Relaxed surfaces of Ag45Bi30As2 (P-1)

Miller indices refer to the conventional cell with roughly a = 6.5 Å, b = 6.5 Å, c = 43.5 Å, alpha = 89.3°, beta = 87.7°, gamma = 89.2°. A slab's termination, or an adsorbate's site, needn't be the most stable one. Unless it was free, the lattice is the bulk crystal's, which may come from another functional.

A (001) slab (45 Ag, 2 As and 30 Bi atoms), relaxed in RPBE with the first 61 atoms held:
77
Lattice="6.6437 0 0 0.1644 6.7152 0 0 0 56.8531" pbc="T T F"
Ag 6.381 1.197 12.232
Ag 2.435 2.56 12.221
Ag 5.135 3.9 12.2
Ag 1.188 5.216 12.212
Ag 3.902 6.574 12.208
Ag 1.74 0.527 14.308
Ag 4.418 1.883 14.316
Ag 0.461 3.213 14.319
Ag 3.169 4.565 14.31
Ag 5.86 5.897 14.316
Ag 6.403 1.198 16.407
Ag 2.445 2.547 16.405
Ag 5.139 3.888 16.421
Ag 1.192 5.226 16.406
Ag 3.884 6.576 16.399
Ag 1.742 0.529 18.495
Ag 4.43 1.872 18.505
Ag 0.474 3.214 18.515
Ag 3.165 4.559 18.505
Ag 5.86 5.9 18.504
Ag 6.415 1.196 20.604
Ag 2.457 2.545 20.602
Ag 5.14 3.882 20.611
Ag 1.189 5.233 20.604
Ag 3.885 6.57 20.589
Ag 1.755 0.53 22.69
Ag 4.442 1.86 22.693
Ag 0.477 3.216 22.702
Ag 3.164 4.562 22.694
Ag 5.856 5.893 22.699
Ag 6.425 1.183 24.789
Ag 2.479 2.547 24.778
Ag 5.122 3.884 24.801
Ag 1.193 5.243 24.798
Ag 3.889 6.558 24.809
Ag 0.474 3.204 26.794
Ag 1.762 0.529 26.887
Ag 4.457 1.883 26.884
Ag 5.88 5.895 26.932
Ag 3.141 4.546 26.957
Bi 3.89 0.112 29.291
Bi 1.174 3.669 29.566
Bi 4.649 3.712 29.63
Bi 0.686 0.589 29.779
Bi 0.951 0.395 32.941
Bi 4.391 3.755 32.85
Bi 4.484 0.66 33.061
Bi 1.268 4.007 33.158
Bi 4.448 0.6 36.171
Bi 1.225 3.956 36.314
Bi 4.75 4.216 36.346
Bi 1.337 0.851 36.422
Bi 4.586 4.272 39.506
Bi 1.433 0.638 39.562
As 1.762 4.529 39.704
Bi 4.936 1.139 39.917
Bi 1.71 4.476 42.556
As 4.884 1.086 42.77
Bi 5.213 4.977 42.911
Bi 2.06 1.343 42.968
Bi 5.309 4.764 46.051
Bi 3.735 0.353 7.685
Bi 0.284 1.142 7.674
Bi 4.625 3.916 7.666
Bi 1.153 4.71 7.674
Ag 5.858 5.902 9.975
Ag 4.438 1.897 10.121
Ag 0.444 3.185 10.118
Ag 3.134 4.572 10.128
Ag 1.756 0.525 10.159
Bi 5.46 1.654 46.055
Bi 2.188 5.028 46.164
Bi 1.921 1.413 46.33
Bi 5.281 1.49 49.162
Bi 2.039 4.815 49.26
Bi 5.603 5.141 49.256
Bi 2.195 1.742 49.516

A (001) slab (45 Ag, 2 As and 30 Bi atoms), relaxed in RPBE with the first 49 atoms held:
77
Lattice="6.6437 0 0 0.1644 6.7152 0 0 0 56.8531" pbc="T T F"
Bi 3.735 0.353 6.435
Bi 0.284 1.142 6.424
Bi 4.625 3.916 6.416
Bi 1.153 4.71 6.424
Ag 5.858 5.902 8.725
Ag 1.756 0.525 8.909
Ag 4.438 1.897 8.871
Ag 0.444 3.185 8.868
Ag 3.134 4.572 8.878
Ag 6.381 1.197 10.982
Ag 2.435 2.56 10.971
Ag 5.135 3.9 10.95
Ag 1.188 5.216 10.962
Ag 3.902 6.574 10.958
Ag 1.74 0.527 13.058
Ag 4.418 1.883 13.066
Ag 0.461 3.213 13.069
Ag 3.169 4.565 13.06
Ag 5.86 5.897 13.066
Ag 3.884 6.576 15.149
Ag 6.403 1.198 15.157
Ag 2.445 2.547 15.155
Ag 5.139 3.888 15.171
Ag 1.192 5.226 15.156
Ag 1.742 0.529 17.245
Ag 4.43 1.872 17.255
Ag 0.474 3.214 17.265
Ag 3.165 4.559 17.255
Ag 5.86 5.9 17.254
Ag 3.885 6.57 19.339
Ag 6.415 1.196 19.354
Ag 2.457 2.545 19.352
Ag 5.14 3.882 19.361
Ag 1.189 5.233 19.354
Ag 1.755 0.53 21.44
Ag 4.442 1.86 21.443
Ag 3.164 4.562 21.444
Ag 5.856 5.893 21.449
Ag 0.477 3.216 21.452
Ag 6.425 1.183 23.539
Ag 2.479 2.547 23.528
Ag 1.193 5.243 23.548
Ag 5.122 3.884 23.551
Ag 3.889 6.558 23.559
Ag 0.474 3.204 25.544
Ag 1.762 0.529 25.637
Ag 4.457 1.883 25.634
Ag 3.141 4.546 25.707
Ag 5.88 5.895 25.682
Bi 3.83 0.031 28.087
Bi 4.615 3.639 28.226
Bi 0.621 0.438 28.39
Bi 1.123 3.505 28.463
Bi 4.266 0.349 31.626
Bi 4.19 3.439 31.628
Bi 0.733 0.091 31.695
Bi 1.084 3.716 31.803
Bi 4.092 0.124 34.822
Bi 0.987 0.393 34.943
Bi 4.421 3.745 34.859
Bi 0.868 3.474 35.114
Bi 3.978 3.525 38.226
As 1.14 3.795 38.193
Bi 0.963 6.629 38.245
Bi 4.306 0.397 38.329
Bi 0.83 3.466 41.107
As 4.047 0.103 41.217
Bi 1.232 0.359 41.42
Bi 4.35 4.003 41.395
Bi 4.411 0.507 44.488
Bi 1.15 3.851 44.569
Bi 0.866 0.232 44.895
Bi 4.259 3.597 44.897
Bi 4.186 0.243 47.598
Bi 0.919 3.58 47.677
Bi 1.105 0.521 48.016
Bi 4.483 3.892 48.013

A (001) slab (45 Ag, 2 As and 30 Bi atoms), relaxed in RPBE with the first 28 atoms held:
77
Lattice="6.6437 0 0 0.1644 6.7152 0 0 0 56.8531" pbc="T T F"
Bi 2.195 1.742 6.087
Bi 2.039 4.815 6.343
Bi 5.603 5.141 6.347
Bi 5.281 1.49 6.441
Bi 1.921 1.413 9.274
Bi 2.188 5.028 9.439
Bi 5.46 1.654 9.548
Bi 5.309 4.764 9.552
Bi 2.06 1.343 12.636
Bi 5.213 4.977 12.692
As 4.884 1.086 12.834
Bi 1.71 4.476 13.047
Bi 4.936 1.139 15.686
As 1.762 4.529 15.899
Bi 1.433 0.638 16.041
Bi 4.586 4.272 16.097
Bi 1.337 0.851 19.181
Bi 1.225 3.956 19.289
Bi 4.75 4.216 19.257
Bi 4.448 0.6 19.432
Bi 1.268 4.007 22.445
Bi 4.484 0.66 22.542
Bi 0.951 0.395 22.662
Bi 4.391 3.755 22.753
Bi 0.686 0.589 25.824
Bi 1.174 3.669 26.037
Bi 4.649 3.712 25.973
Bi 3.89 0.112 26.312
Ag 3.137 4.555 28.644
Ag 1.753 0.538 28.718
Ag 4.447 1.897 28.712
Ag 5.876 5.905 28.667
Ag 0.46 3.211 28.808
Ag 6.413 1.191 30.813
Ag 2.467 2.558 30.826
Ag 5.114 3.895 30.802
Ag 1.185 5.247 30.804
Ag 3.884 6.57 30.794
Ag 1.746 0.536 32.91
Ag 4.43 1.872 32.911
Ag 0.468 3.223 32.902
Ag 3.157 4.57 32.91
Ag 5.848 5.903 32.906
Ag 6.405 1.204 34.996
Ag 2.447 2.551 35.003
Ag 5.134 3.891 34.995
Ag 1.182 5.237 35
Ag 3.876 6.578 35.012
Ag 1.732 0.535 37.1
Ag 4.426 1.881 37.097
Ag 0.465 3.22 37.095
Ag 3.157 4.564 37.099
Ag 5.851 5.906 37.095
Ag 6.399 1.203 39.194
Ag 2.443 2.55 39.193
Ag 5.133 3.898 39.193
Ag 1.179 5.234 39.193
Ag 3.874 6.58 39.193
Ag 1.737 0.527 41.29
Ag 4.426 1.884 41.282
Ag 0.46 3.216 41.282
Ag 3.151 4.571 41.288
Ag 5.848 5.908 41.291
Ag 6.405 1.194 43.387
Ag 2.442 2.551 43.357
Ag 5.124 3.905 43.386
Ag 1.152 5.225 43.391
Ag 3.899 6.589 43.39
Ag 1.763 0.528 45.45
Ag 4.439 1.908 45.476
Ag 0.445 3.192 45.473
Ag 3.124 4.571 45.453
Ag 5.844 5.907 45.628
Bi 3.728 0.377 47.919
Bi 0.275 1.168 47.922
Bi 4.61 3.941 47.927
Bi 1.146 4.729 47.913

A (001) slab with CO2H added as an adsorbate (45 Ag, 2 As, 30 Bi, 1 C, 1 H and 2 O atoms), relaxed in RPBE with the first 49 atoms held:
81
Lattice="6.6437 0 0 0.1644 6.7152 0 0 0 56.8531" pbc="T T F"
Bi 3.735 0.353 6.435
Bi 0.284 1.142 6.424
Bi 4.625 3.916 6.416
Bi 1.153 4.71 6.424
Ag 5.858 5.902 8.725
Ag 1.756 0.525 8.909
Ag 4.438 1.897 8.871
Ag 0.444 3.185 8.868
Ag 3.134 4.572 8.878
Ag 6.381 1.197 10.982
Ag 2.435 2.56 10.971
Ag 5.135 3.9 10.95
Ag 1.188 5.216 10.962
Ag 3.902 6.574 10.958
Ag 1.74 0.527 13.058
Ag 4.418 1.883 13.066
Ag 0.461 3.213 13.069
Ag 3.169 4.565 13.06
Ag 5.86 5.897 13.066
Ag 3.884 6.576 15.149
Ag 6.403 1.198 15.157
Ag 2.445 2.547 15.155
Ag 5.139 3.888 15.171
Ag 1.192 5.226 15.156
Ag 1.742 0.529 17.245
Ag 4.43 1.872 17.255
Ag 0.474 3.214 17.265
Ag 3.165 4.559 17.255
Ag 5.86 5.9 17.254
Ag 3.885 6.57 19.339
Ag 6.415 1.196 19.354
Ag 2.457 2.545 19.352
Ag 5.14 3.882 19.361
Ag 1.189 5.233 19.354
Ag 1.755 0.53 21.44
Ag 4.442 1.86 21.443
Ag 3.164 4.562 21.444
Ag 5.856 5.893 21.449
Ag 0.477 3.216 21.452
Ag 6.425 1.183 23.539
Ag 2.479 2.547 23.528
Ag 1.193 5.243 23.548
Ag 5.122 3.884 23.551
Ag 3.889 6.558 23.559
Ag 0.474 3.204 25.544
Ag 1.762 0.529 25.637
Ag 4.457 1.883 25.634
Ag 3.141 4.546 25.707
Ag 5.88 5.895 25.682
Bi 0.533 1.095 28.219
Bi 4.651 3.923 28.163
Bi 3.797 0.361 28.271
Bi 1.152 4.219 28.435
Bi 4.2 0.712 31.52
Bi 0.673 0.504 31.675
Bi 4.132 3.805 31.651
Bi 1.033 4.124 31.694
Bi 0.798 0.643 34.829
Bi 4.247 3.973 34.813
Bi 3.931 0.374 34.989
Bi 0.678 3.714 35.108
Bi 4.024 0.478 38.142
As 0.793 3.823 38.112
Bi 3.644 3.607 38.258
Bi 0.683 6.666 38.253
Bi 0.348 3.333 41.048
Bi 0.734 0.233 41.377
Bi 3.891 3.85 41.392
As 3.756 6.7 41.55
Bi 3.631 0.028 44.397
Bi 0.34 3.316 44.491
Bi 3.45 3.12 44.904
Bi 0.245 6.422 44.877
Bi 0.079 3.012 47.595
Bi 3.627 3.097 48.002
Bi 0.22 6.648 47.968
Bi 3.312 6.185 48.194
C 3.351 6.077 50.581
O 2.616 0.486 51.121
O 3.831 5.187 51.25
H 2.689 0.402 52.099

A (001) slab with CO2H added as an adsorbate (45 Ag, 2 As, 30 Bi, 1 C, 1 H and 2 O atoms), relaxed in RPBE with the first 28 atoms held:
81
Lattice="6.6437 0 0 0.1644 6.7152 0 0 0 56.8531" pbc="T T F"
Bi 2.195 1.742 6.087
Bi 2.039 4.815 6.343
Bi 5.603 5.141 6.347
Bi 5.281 1.49 6.441
Bi 1.921 1.413 9.274
Bi 2.188 5.028 9.439
Bi 5.46 1.654 9.548
Bi 5.309 4.764 9.552
Bi 2.06 1.343 12.636
Bi 5.213 4.977 12.692
As 4.884 1.086 12.834
Bi 1.71 4.476 13.047
Bi 4.936 1.139 15.686
As 1.762 4.529 15.899
Bi 1.433 0.638 16.041
Bi 4.586 4.272 16.097
Bi 1.337 0.851 19.181
Bi 1.225 3.956 19.289
Bi 4.75 4.216 19.257
Bi 4.448 0.6 19.432
Bi 1.268 4.007 22.445
Bi 4.484 0.66 22.542
Bi 0.951 0.395 22.662
Bi 4.391 3.755 22.753
Bi 0.686 0.589 25.824
Bi 1.174 3.669 26.037
Bi 4.649 3.712 25.973
Bi 3.89 0.112 26.312
Ag 3.15 4.518 28.643
Ag 1.77 0.502 28.716
Ag 4.467 1.864 28.715
Ag 5.892 5.866 28.659
Ag 0.479 3.171 28.809
Ag 6.433 1.151 30.816
Ag 2.486 2.516 30.83
Ag 5.134 3.857 30.805
Ag 1.204 5.208 30.802
Ag 3.904 6.529 30.796
Ag 1.766 0.492 32.926
Ag 4.455 1.831 32.926
Ag 0.489 3.18 32.921
Ag 3.176 4.525 32.927
Ag 5.872 5.86 32.922
Ag 6.429 1.157 35.033
Ag 2.472 2.502 35.038
Ag 5.154 3.849 35.031
Ag 1.206 5.19 35.033
Ag 3.901 6.532 35.049
Ag 4.45 1.831 37.146
Ag 0.49 3.171 37.138
Ag 3.177 4.512 37.148
Ag 5.88 5.859 37.147
Ag 1.76 0.484 37.154
Ag 5.164 3.847 39.248
Ag 6.429 1.153 39.255
Ag 2.462 2.5 39.256
Ag 1.205 5.177 39.262
Ag 3.9 6.522 39.261
Ag 4.442 1.83 41.346
Ag 1.764 0.469 41.373
Ag 0.487 3.159 41.37
Ag 3.186 4.508 41.375
Ag 5.876 5.858 41.368
Ag 6.409 1.144 43.477
Ag 2.461 2.474 43.471
Ag 5.163 3.846 43.473
Ag 1.201 5.159 43.476
Ag 3.923 6.54 43.5
Ag 3.171 4.508 45.528
Ag 1.748 0.462 45.555
Ag 4.46 1.844 45.591
Ag 0.484 3.132 45.617
Ag 5.885 5.844 45.65
Bi 1.339 5.001 47.925
Bi 4.774 4.162 47.995
Bi 0.654 1.416 48.158
Bi 4.036 0.586 48.528
C 3.798 0.681 50.98
H 5.704 0.685 51.219
O 2.685 0.699 51.447
O 4.903 0.701 51.776

A (001) slab (45 Ag, 2 As and 30 Bi atoms), relaxed in RPBE with the first 49 atoms held:
77
Lattice="6.6437 0 0 0.1644 6.7152 0 0 0 56.8531" pbc="T T F"
Bi 3.735 0.353 6.435
Bi 0.284 1.142 6.424
Bi 4.625 3.916 6.416
Bi 1.153 4.71 6.424
Ag 5.858 5.902 8.725
Ag 1.756 0.525 8.909
Ag 4.438 1.897 8.871
Ag 0.444 3.185 8.868
Ag 3.134 4.572 8.878
Ag 6.381 1.197 10.982
Ag 2.435 2.56 10.971
Ag 5.135 3.9 10.95
Ag 1.188 5.216 10.962
Ag 3.902 6.574 10.958
Ag 1.74 0.527 13.058
Ag 4.418 1.883 13.066
Ag 0.461 3.213 13.069
Ag 3.169 4.565 13.06
Ag 5.86 5.897 13.066
Ag 3.884 6.576 15.149
Ag 6.403 1.198 15.157
Ag 2.445 2.547 15.155
Ag 5.139 3.888 15.171
Ag 1.192 5.226 15.156
Ag 1.742 0.529 17.245
Ag 4.43 1.872 17.255
Ag 0.474 3.214 17.265
Ag 3.165 4.559 17.255
Ag 5.86 5.9 17.254
Ag 3.885 6.57 19.339
Ag 6.415 1.196 19.354
Ag 2.457 2.545 19.352
Ag 5.14 3.882 19.361
Ag 1.189 5.233 19.354
Ag 1.755 0.53 21.44
Ag 4.442 1.86 21.443
Ag 3.164 4.562 21.444
Ag 5.856 5.893 21.449
Ag 0.477 3.216 21.452
Ag 6.425 1.183 23.539
Ag 2.479 2.547 23.528
Ag 1.193 5.243 23.548
Ag 5.122 3.884 23.551
Ag 3.889 6.558 23.559
Ag 0.474 3.204 25.544
Ag 1.762 0.529 25.637
Ag 4.457 1.883 25.634
Ag 3.141 4.546 25.707
Ag 5.88 5.895 25.682
Bi 3.743 0.375 28.172
Bi 0.528 1.195 28.25
Bi 4.595 3.932 28.239
Bi 1.104 4.382 28.261
Bi 0.664 0.655 31.628
Bi 4.208 0.851 31.58
Bi 4.096 3.943 31.612
Bi 1.001 4.272 31.676
Bi 4.001 0.612 34.778
Bi 0.904 0.921 34.836
Bi 4.355 4.236 34.828
Bi 0.799 4.009 34.923
As 1.051 4.273 38.071
Bi 0.717 0.401 38.192
Bi 4.246 0.882 38.219
Bi 3.899 4.001 38.19
Bi 0.748 3.937 40.944
As 3.97 0.578 41.107
Bi 1.15 0.831 41.34
Bi 4.288 4.48 41.342
Bi 4.347 0.969 44.391
Bi 1.096 4.326 44.434
Bi 0.798 0.707 44.886
Bi 4.201 4.063 44.885
Bi 4.13 0.718 47.49
Bi 0.871 4.048 47.524
Bi 1.051 0.985 47.991
Bi 4.447 4.368 47.984

A (001) slab with CO2H added as an adsorbate (45 Ag, 2 As, 30 Bi, 1 C, 1 H and 2 O atoms), relaxed in RPBE with the first 49 atoms held:
81
Lattice="6.6437 0 0 0.1644 6.7152 0 0 0 56.8531" pbc="T T F"
Bi 3.735 0.353 6.435
Bi 0.284 1.142 6.424
Bi 4.625 3.916 6.416
Bi 1.153 4.71 6.424
Ag 5.858 5.902 8.725
Ag 1.756 0.525 8.909
Ag 4.438 1.897 8.871
Ag 0.444 3.185 8.868
Ag 3.134 4.572 8.878
Ag 6.381 1.197 10.982
Ag 2.435 2.56 10.971
Ag 5.135 3.9 10.95
Ag 1.188 5.216 10.962
Ag 3.902 6.574 10.958
Ag 1.74 0.527 13.058
Ag 4.418 1.883 13.066
Ag 0.461 3.213 13.069
Ag 3.169 4.565 13.06
Ag 5.86 5.897 13.066
Ag 3.884 6.576 15.149
Ag 6.403 1.198 15.157
Ag 2.445 2.547 15.155
Ag 5.139 3.888 15.171
Ag 1.192 5.226 15.156
Ag 1.742 0.529 17.245
Ag 4.43 1.872 17.255
Ag 0.474 3.214 17.265
Ag 3.165 4.559 17.255
Ag 5.86 5.9 17.254
Ag 3.885 6.57 19.339
Ag 6.415 1.196 19.354
Ag 2.457 2.545 19.352
Ag 5.14 3.882 19.361
Ag 1.189 5.233 19.354
Ag 1.755 0.53 21.44
Ag 4.442 1.86 21.443
Ag 3.164 4.562 21.444
Ag 5.856 5.893 21.449
Ag 0.477 3.216 21.452
Ag 6.425 1.183 23.539
Ag 2.479 2.547 23.528
Ag 1.193 5.243 23.548
Ag 5.122 3.884 23.551
Ag 3.889 6.558 23.559
Ag 0.474 3.204 25.544
Ag 1.762 0.529 25.637
Ag 4.457 1.883 25.634
Ag 3.141 4.546 25.707
Ag 5.88 5.895 25.682
Bi 5.83 3.763 28.146
Bi 3.38 6.554 28.142
Bi 2.607 2.995 28.231
Bi 6.451 0.647 28.303
Bi 3.025 3.749 31.411
Bi 6.319 0.404 31.554
Bi 3.217 0.66 31.728
Bi 6.584 4.013 31.73
Bi 3.361 4.113 34.841
Bi 3.141 0.509 34.859
Bi 0.041 0.799 34.912
Bi 6.466 3.891 34.884
Bi 3.148 4.099 38.004
Bi 6.637 0.497 38.14
As 0.311 4.363 38.196
Bi 3.519 0.969 38.415
Bi 0.211 4.203 41.043
As 3.366 0.875 41.272
Bi 0.557 1.115 41.392
Bi 3.696 4.75 41.409
Bi 3.653 4.482 44.515
Bi 3.899 1.38 44.648
Bi 0.374 1.22 44.786
Bi 0.541 4.823 44.782
Bi 3.768 1.408 47.733
Bi 0.615 4.643 47.846
Bi 0.677 1.559 47.896
Bi 4.166 5.043 48.028
O 4.437 5.348 50.313
O 2.822 3.757 50.479
C 3.63 4.558 50.968
H 3.727 4.666 52.071

A (001) slab with CO2H added as an adsorbate (45 Ag, 2 As, 30 Bi, 1 C, 1 H and 2 O atoms), relaxed in RPBE with the first 28 atoms held:
81
Lattice="6.6437 0 0 0.1644 6.7152 0 0 0 56.8531" pbc="T T F"
Bi 2.195 1.742 6.087
Bi 2.039 4.815 6.343
Bi 5.603 5.141 6.347
Bi 5.281 1.49 6.441
Bi 1.921 1.413 9.274
Bi 2.188 5.028 9.439
Bi 5.46 1.654 9.548
Bi 5.309 4.764 9.552
Bi 2.06 1.343 12.636
Bi 5.213 4.977 12.692
As 4.884 1.086 12.834
Bi 1.71 4.476 13.047
Bi 4.936 1.139 15.686
As 1.762 4.529 15.899
Bi 1.433 0.638 16.041
Bi 4.586 4.272 16.097
Bi 1.337 0.851 19.181
Bi 1.225 3.956 19.289
Bi 4.75 4.216 19.257
Bi 4.448 0.6 19.432
Bi 1.268 4.007 22.445
Bi 4.484 0.66 22.542
Bi 0.951 0.395 22.662
Bi 4.391 3.755 22.753
Bi 0.686 0.589 25.824
Bi 1.174 3.669 26.037
Bi 4.649 3.712 25.973
Bi 3.89 0.112 26.312
Ag 3.165 4.539 28.643
Ag 1.784 0.523 28.715
Ag 4.482 1.884 28.71
Ag 5.911 5.885 28.657
Ag 0.495 3.193 28.811
Ag 6.447 1.171 30.814
Ag 2.506 2.538 30.829
Ag 5.149 3.878 30.805
Ag 1.222 5.232 30.807
Ag 3.923 6.551 30.789
Ag 1.786 0.517 32.923
Ag 4.471 1.852 32.927
Ag 0.506 3.202 32.916
Ag 3.197 4.55 32.925
Ag 5.889 5.883 32.923
Ag 6.452 1.181 35.031
Ag 2.491 2.532 35.035
Ag 5.176 3.871 35.028
Ag 1.226 5.214 35.032
Ag 3.919 6.556 35.042
Ag 4.473 1.855 37.138
Ag 0.512 3.196 37.143
Ag 3.2 4.543 37.145
Ag 5.898 5.879 37.14
Ag 1.784 0.514 37.15
Ag 5.178 3.868 39.249
Ag 6.447 1.173 39.252
Ag 2.499 2.526 39.254
Ag 1.229 5.211 39.257
Ag 3.929 6.554 39.254
Ag 1.794 0.504 41.366
Ag 4.473 1.858 41.367
Ag 0.518 3.185 41.35
Ag 3.202 4.546 41.368
Ag 5.902 5.874 41.364
Ag 6.46 1.158 43.468
Ag 2.49 2.538 43.468
Ag 5.196 3.868 43.473
Ag 1.21 5.188 43.494
Ag 3.942 6.56 43.466
Ag 1.809 0.495 45.537
Ag 4.477 1.862 45.554
Ag 0.513 3.171 45.613
Ag 3.192 4.548 45.553
Ag 5.917 5.868 45.674
Bi 3.793 0.122 47.92
Bi 4.84 3.806 47.95
Bi 0.224 0.934 47.994
Bi 1.241 4.638 48.338
O 2.32 2.609 50.221
O 1.139 4.472 50.739
C 1.795 3.401 51.037
H 1.879 3.201 52.128

A (001) slab with CO2H added as an adsorbate (45 Ag, 2 As, 30 Bi, 1 C, 1 H and 2 O atoms), relaxed in RPBE with the first 28 atoms held:
81
Lattice="6.6437 0 0 0.1644 6.7152 0 0 0 56.8531" pbc="T T F"
Bi 2.195 1.742 6.087
Bi 2.039 4.815 6.343
Bi 5.603 5.141 6.347
Bi 5.281 1.49 6.441
Bi 1.921 1.413 9.274
Bi 2.188 5.028 9.439
Bi 5.46 1.654 9.548
Bi 5.309 4.764 9.552
Bi 2.06 1.343 12.636
Bi 5.213 4.977 12.692
As 4.884 1.086 12.834
Bi 1.71 4.476 13.047
Bi 4.936 1.139 15.686
As 1.762 4.529 15.899
Bi 1.433 0.638 16.041
Bi 4.586 4.272 16.097
Bi 1.337 0.851 19.181
Bi 1.225 3.956 19.289
Bi 4.75 4.216 19.257
Bi 4.448 0.6 19.432
Bi 1.268 4.007 22.445
Bi 4.484 0.66 22.542
Bi 0.951 0.395 22.662
Bi 4.391 3.755 22.753
Bi 0.686 0.589 25.824
Bi 1.174 3.669 26.037
Bi 4.649 3.712 25.973
Bi 3.89 0.112 26.312
Ag 3.145 4.515 28.639
Ag 1.765 0.499 28.715
Ag 4.462 1.862 28.712
Ag 5.891 5.863 28.656
Ag 0.473 3.169 28.805
Ag 6.427 1.148 30.813
Ag 2.482 2.516 30.828
Ag 5.128 3.855 30.799
Ag 1.2 5.206 30.803
Ag 3.9 6.526 30.788
Ag 1.763 0.492 32.919
Ag 4.449 1.829 32.921
Ag 0.483 3.178 32.913
Ag 3.174 4.525 32.923
Ag 5.866 5.858 32.918
Ag 6.426 1.156 35.026
Ag 2.467 2.504 35.031
Ag 5.151 3.847 35.024
Ag 1.202 5.19 35.026
Ag 3.895 6.534 35.04
Ag 1.758 0.488 37.144
Ag 4.447 1.832 37.139
Ag 0.484 3.172 37.135
Ag 3.175 4.515 37.139
Ag 5.874 5.857 37.135
Ag 6.423 1.152 39.244
Ag 2.466 2.503 39.248
Ag 5.155 3.848 39.246
Ag 1.199 5.183 39.248
Ag 3.9 6.528 39.245
Ag 4.446 1.829 41.35
Ag 1.765 0.482 41.352
Ag 0.483 3.161 41.353
Ag 3.173 4.518 41.359
Ag 5.874 5.861 41.358
Ag 6.432 1.139 43.479
Ag 2.462 2.493 43.455
Ag 5.15 3.847 43.451
Ag 1.187 5.178 43.462
Ag 3.92 6.545 43.477
Ag 3.167 4.533 45.514
Ag 1.773 0.481 45.579
Ag 4.463 1.844 45.568
Ag 0.473 3.134 45.55
Ag 5.87 5.866 45.67
Bi 4.752 3.955 47.943
Bi 1.209 4.85 47.908
Bi 3.833 0.316 48.108
Bi 0.325 1.195 48.178
O 3.427 1.278 50.459
O 1.142 1.511 50.541
C 2.318 1.513 51.025
H 2.377 1.763 52.11

A (001) slab (45 Ag, 2 As and 30 Bi atoms), relaxed in RPBE with the first 28 atoms held:
77
Lattice="6.6437 0 0 0.1644 6.7152 0 0 0 56.8531" pbc="T T F"
Bi 2.195 1.742 6.087
Bi 2.039 4.815 6.343
Bi 5.603 5.141 6.347
Bi 5.281 1.49 6.441
Bi 1.921 1.413 9.274
Bi 2.188 5.028 9.439
Bi 5.46 1.654 9.548
Bi 5.309 4.764 9.552
Bi 2.06 1.343 12.636
Bi 5.213 4.977 12.692
As 4.884 1.086 12.834
Bi 1.71 4.476 13.047
Bi 4.936 1.139 15.686
As 1.762 4.529 15.899
Bi 1.433 0.638 16.041
Bi 4.586 4.272 16.097
Bi 1.337 0.851 19.181
Bi 1.225 3.956 19.289
Bi 4.75 4.216 19.257
Bi 4.448 0.6 19.432
Bi 1.268 4.007 22.445
Bi 4.484 0.66 22.542
Bi 0.951 0.395 22.662
Bi 4.391 3.755 22.753
Bi 0.686 0.589 25.824
Bi 1.174 3.669 26.037
Bi 4.649 3.712 25.973
Bi 3.89 0.112 26.312
Ag 1.781 0.513 28.722
Ag 4.478 1.874 28.72
Ag 3.164 4.529 28.652
Ag 5.905 5.877 28.665
Ag 0.491 3.185 28.815
Ag 6.447 1.163 30.823
Ag 2.5 2.53 30.838
Ag 5.147 3.869 30.813
Ag 1.217 5.221 30.814
Ag 3.917 6.542 30.801
Ag 1.782 0.507 32.935
Ag 4.469 1.844 32.937
Ag 0.502 3.193 32.928
Ag 3.195 4.541 32.936
Ag 5.886 5.875 32.931
Ag 6.447 1.169 35.045
Ag 2.489 2.52 35.047
Ag 5.173 3.864 35.043
Ag 1.223 5.204 35.046
Ag 3.917 6.549 35.06
Ag 1.78 0.503 37.163
Ag 4.472 1.848 37.157
Ag 0.508 3.185 37.156
Ag 3.199 4.53 37.159
Ag 5.896 5.87 37.159
Ag 6.448 1.162 39.27
Ag 2.492 2.514 39.272
Ag 5.179 3.859 39.268
Ag 1.227 5.198 39.272
Ag 3.925 6.544 39.268
Ag 1.789 0.487 41.383
Ag 4.477 1.839 41.375
Ag 0.51 3.177 41.372
Ag 3.204 4.531 41.38
Ag 5.899 5.864 41.384
Ag 6.457 1.15 43.492
Ag 2.498 2.51 43.456
Ag 5.182 3.856 43.501
Ag 1.206 5.176 43.502
Ag 3.953 6.537 43.501
Ag 1.816 0.479 45.545
Ag 4.496 1.849 45.588
Ag 0.498 3.133 45.594
Ag 3.185 4.528 45.575
Ag 5.914 5.847 45.772
Bi 3.762 0.282 48.02
Bi 0.436 1.066 48.069
Bi 4.609 3.777 48.06
Bi 1.249 4.568 48.067
